Relaxed structures from a DFT study of these cases:
- AsH3 adsorbed on methylated amorphous SiO2 (a model of SiOCH), with 2.8 Si-CH3 and 1.4 OH per nm²
- the reaction AsH3 → AsH2* + H* (with the H going to the surface's O, opening one of the surface's Si-O bonds) on methylated amorphous SiO2 (a model of SiOCH), with 2.8 Si-CH3 and 1.4 OH per nm²
- the reaction O-H* + AsH3 → O-AsH2* + H2 on methylated amorphous SiO2 (a model of SiOCH), with 2.8 Si-CH3 and 1.4 OH per nm²

They can include metastable forms and reference structures, such as a clean host or a free molecule. Learned potentials proposed many of the starting structures, and made any amorphous part.

A slab (AsC4H21O56Si29), relaxed in r2SCAN+rVV10 with the first 34 atoms held:
111
Lattice="12.0481 0 0 -0.1842 12.0409 0 0 0 27.5" pbc="T T F"
H 6.495 8.504 6
H 1.397 2.37 6.221
H 5.891 4.253 6.189
H 11.44 11.547 6.236
O 0.269 11.59 6.618
O 0.771 2.226 6.933
O 8.161 3.645 7.092
H 10.634 4.226 7.212
Si 6.606 3.958 7.436
Si 6.571 8.685 7.449
Si 0.771 0.764 7.654
O 7.192 10.182 7.744
H 2.94 4.14 7.884
Si 9.444 3.98 8.027
O 5.941 2.668 8.148
O 7.549 7.546 8.092
O 5.076 8.57 8.086
O 2.237 0.405 8.21
O 6.488 5.182 8.481
O 9.145 0.083 8.704
O 11.695 0.874 8.784
O 9.067 5.368 8.81
O 3.884 10.753 8.875
O 9.703 2.679 8.951
Si 7.654 6.183 8.968
Si 7.948 10.878 9
Si 3.326 0.06 9.346
Si 10.2 1.178 9.301
Si 4.285 9.267 9.312
O 8.806 9.659 9.647
O 2.968 8.441 9.835
O 6.863 11.426 10.101
O 5.329 9.28 10.562
O 2.308 11.819 10.685
Si 3.012 4.296 9.331
O 3.005 5.891 9.467
O 4.473 1.164 9.663
Si 5.366 2.516 9.668
O 4.382 3.746 9.989
O 1.801 3.592 10.153
O 7.309 6.465 10.516
Si 2.849 7.022 10.579
O 6.541 2.635 10.8
O 10.325 1.086 10.905
Si 9.202 9.486 11.214
O 1.408 6.792 11.291
O 10.679 10.035 11.487
O 11.731 3.251 11.553
O 4.139 7.027 11.576
Si 1.302 3.311 11.671
O 9.022 7.972 11.72
Si 7.089 11.469 11.715
Si 10.469 2.325 11.938
O 9.044 3.152 11.881
Si 4.973 8.395 11.915
Si 7.575 2.418 12.033
Si 7.679 7.092 11.952
Si 2.008 0.291 12.133
O 7.924 0.852 12.057
O 8.176 10.357 12.097
O 1.973 1.925 12.221
O 0.318 11.832 12.341
O 6.412 7.963 12.516
O 1.69 4.573 12.644
O 5.859 11.267 12.743
Si 1.159 6.12 12.754
Si 11.432 10.609 12.795
O 3.98 9.237 12.869
O 8.009 5.964 13.033
O 0.269 9.356 13.299
O 2.746 11.605 13.251
O 10.765 1.808 13.429
O 11.7 6.122 13.359
O 7.048 2.773 13.525
H 9.213 3.888 13.742
O 1.931 7.17 13.742
O 10.401 11.245 13.895
Si 3.359 10.27 13.954
Si 1.133 8.474 14.351
Si 5.956 11.259 14.409
Si 10.286 0.7 14.51
O 9.16 4.274 14.627
Si 8.501 5.77 14.576
H 7.051 9.134 14.723
H 8.271 10.398 14.724
O 8.733 1.014 14.797
O 6.188 0.746 14.918
Si 7.346 1.879 14.895
Si 11.303 6.471 14.941
O 2.269 9.492 14.883
O 9.714 6.802 14.961
O 4.527 10.711 14.951
C 7.268 10.15 15.057
H 1.353 0.235 15.249
H 6.224 5.48 15.422
O 0.065 7.844 15.39
C 7.098 6.058 15.723
H 6.826 7.116 15.697
H 11.431 4.152 15.752
O 11.071 0.885 15.905
H 0.881 5.054 16.069
C 11.837 5.115 16.061
H 7.241 10.165 16.149
H -0.028 10.716 16.169
As 0.529 0.112 16.53
C 7.22 2.778 16.487
H 6.314 3.383 16.535
H 8.083 3.404 16.689
H 7.347 5.806 16.754
H 11.514 5.314 17.085
H 7.147 2.017 17.268

A slab (AsC4H21O56Si29), relaxed in r2SCAN+rVV10 with the first 34 atoms held:
111
Lattice="12.0481 0 0 -0.1842 12.0409 0 0 0 27.5" pbc="T T F"
H 6.495 8.504 6
H 1.397 2.37 6.221
H 5.891 4.253 6.189
H 11.44 11.547 6.236
O 0.269 11.59 6.618
O 0.771 2.226 6.933
O 8.161 3.645 7.092
H 10.634 4.226 7.212
Si 6.606 3.958 7.436
Si 6.571 8.685 7.449
Si 0.771 0.764 7.654
O 7.192 10.182 7.744
H 2.94 4.14 7.884
Si 9.444 3.98 8.027
O 5.941 2.668 8.148
O 7.549 7.546 8.092
O 5.076 8.57 8.086
O 2.237 0.405 8.21
O 6.488 5.182 8.481
O 9.145 0.083 8.704
O 11.695 0.874 8.784
O 9.067 5.368 8.81
O 3.884 10.753 8.875
O 9.703 2.679 8.951
Si 7.654 6.183 8.968
Si 7.948 10.878 9
Si 3.326 0.06 9.346
Si 10.2 1.178 9.301
Si 4.285 9.267 9.312
O 8.806 9.659 9.647
O 2.968 8.441 9.835
O 6.863 11.426 10.101
O 5.329 9.28 10.562
O 2.308 11.819 10.685
Si 3.013 4.298 9.33
O 3.012 5.893 9.464
O 4.473 1.164 9.662
Si 5.365 2.516 9.668
O 4.38 3.744 9.99
O 1.798 3.6 10.148
O 7.309 6.464 10.516
Si 2.85 7.022 10.577
O 6.537 2.634 10.803
O 10.324 1.087 10.904
Si 9.199 9.487 11.216
O 1.408 6.787 11.285
O 11.729 3.255 11.548
O 10.672 10.041 11.499
O 4.137 7.029 11.579
Si 1.3 3.313 11.665
O 9.02 7.972 11.72
Si 7.087 11.471 11.715
Si 10.465 2.331 11.931
O 9.04 3.157 11.872
Si 4.971 8.397 11.916
Si 7.574 2.418 12.032
Si 7.677 7.093 11.952
Si 2.006 0.291 12.132
O 7.928 0.852 12.054
O 8.17 10.355 12.099
O 1.974 1.927 12.211
O 0.314 11.836 12.336
O 6.41 7.964 12.517
O 1.689 4.571 12.643
Si 1.157 6.118 12.749
O 5.857 11.275 12.744
Si 11.432 10.615 12.803
O 3.98 9.243 12.867
O 8.005 5.965 13.035
O 0.269 9.36 13.303
O 2.737 11.608 13.257
O 10.753 1.817 13.423
O 11.698 6.12 13.353
O 7.056 2.768 13.528
H 9.202 3.888 13.735
O 1.93 7.169 13.734
O 10.418 11.255 13.915
Si 3.354 10.271 13.954
Si 1.133 8.471 14.35
Si 5.951 11.263 14.411
Si 10.287 0.713 14.514
O 9.159 4.272 14.621
Si 8.5 5.769 14.576
H 7.03 9.132 14.74
H 8.263 10.385 14.71
O 8.729 0.994 14.803
O 6.182 0.749 14.923
H 1.211 1.693 14.933
Si 7.35 1.873 14.9
Si 11.304 6.466 14.936
O 2.271 9.484 14.881
O 9.715 6.797 14.961
O 4.522 10.716 14.951
C 7.261 10.151 15.057
H 6.221 5.493 15.429
O 0.067 7.835 15.387
H 0.935 11.661 15.57
C 7.104 6.058 15.731
H 6.844 7.119 15.72
H 11.393 4.153 15.753
O 11.071 0.941 15.904
H 0.879 5.01 16.022
C 11.838 5.102 16.048
H 7.248 10.181 16.149
As 0.8 0.967 16.217
C 7.233 2.776 16.49
H 6.341 3.399 16.534
H 8.109 3.385 16.693
H 7.357 5.792 16.757
H 11.553 5.313 17.081
H 7.144 2.018 17.272
